Relaxed structures: P41212 SiO2(101) on R-3c Cr2O3(0001)

1 cell of SiO2(101) on 2 of Cr2O3(0001), with [010] along [1-210]; the film is strained by +1.2% and −0.2% in the plane and +0.1% along its normal. The learned potential PET-MAD placed the film on the substrate, for up to three pairs of terminations. DFT then relaxed up to 6 Å on each side of the interface, with the rest of the substrate held and the rest of the film rigid, and the same atoms of each slab alone.

The strained slab of P41212 SiO2(101) alone (40 O and 20 Si atoms), relaxed in r2SCAN+rVV10:
60
Lattice="4.943 0 0 0 8.5616 0 0 0 33.6" pbc="T T F"
O 0.495 8.394 6.915
Si 0.948 0.758 8.042
O 0.715 2.446 7.977
O 2.542 0.791 8.517
O 0.001 4.951 8.532
Si 3.503 5.465 8.826
O 2.421 4.343 8.905
Si 0.92 3.644 8.964
O 3.237 6.917 9.267
Si 3.509 0.014 9.496
O 0.111 0.396 9.467
O 0.582 3.32 10.511
O 3.013 0.246 11.014
Si 0.757 3.755 12.061
O 0.402 5.335 12.104
O 2.29 3.507 12.497
Si 2.689 8.353 12.499
O 1.163 7.843 12.596
O 3.635 7.132 12.97
O 4.762 2.907 13.07
Si 0.218 6.622 13.068
O 2.89 1.077 13.455
Si 3.228 2.656 13.499
O 0.546 6.167 14.58
O 3.021 3.183 15.008
Si 0.756 6.695 16.089
O 0.42 8.274 16.131
Si 2.689 2.728 16.519
O 2.29 6.444 16.517
O 1.163 2.219 16.616
O 3.635 1.508 16.989
Si 0.218 0.998 17.088
O 4.762 5.844 17.09
O 2.89 4.013 17.474
Si 3.228 5.593 17.518
O 0.546 0.543 18.6
O 3.021 6.12 19.027
Si 0.756 1.07 20.108
O 0.42 2.65 20.151
O 2.29 0.819 20.536
Si 2.689 5.665 20.538
O 1.163 5.156 20.635
O 3.635 4.444 21.009
O 4.762 0.219 21.109
Si 0.218 3.935 21.107
O 2.891 6.945 21.514
Si 3.226 8.528 21.527
O 0.552 3.511 22.612
O 3.028 0.438 23.065
Si 1 3.692 24.143
O 2.536 3.305 24.289
O 0.846 5.361 24.423
Si 2.891 0.018 24.604
Si 0.372 6.793 24.735
O 3.802 7.196 24.828
O 1.365 7.993 24.847
O 0.031 2.917 25.117
O 3.201 1.147 25.644
Si 3.407 2.829 25.645
O 3.038 3.603 26.916
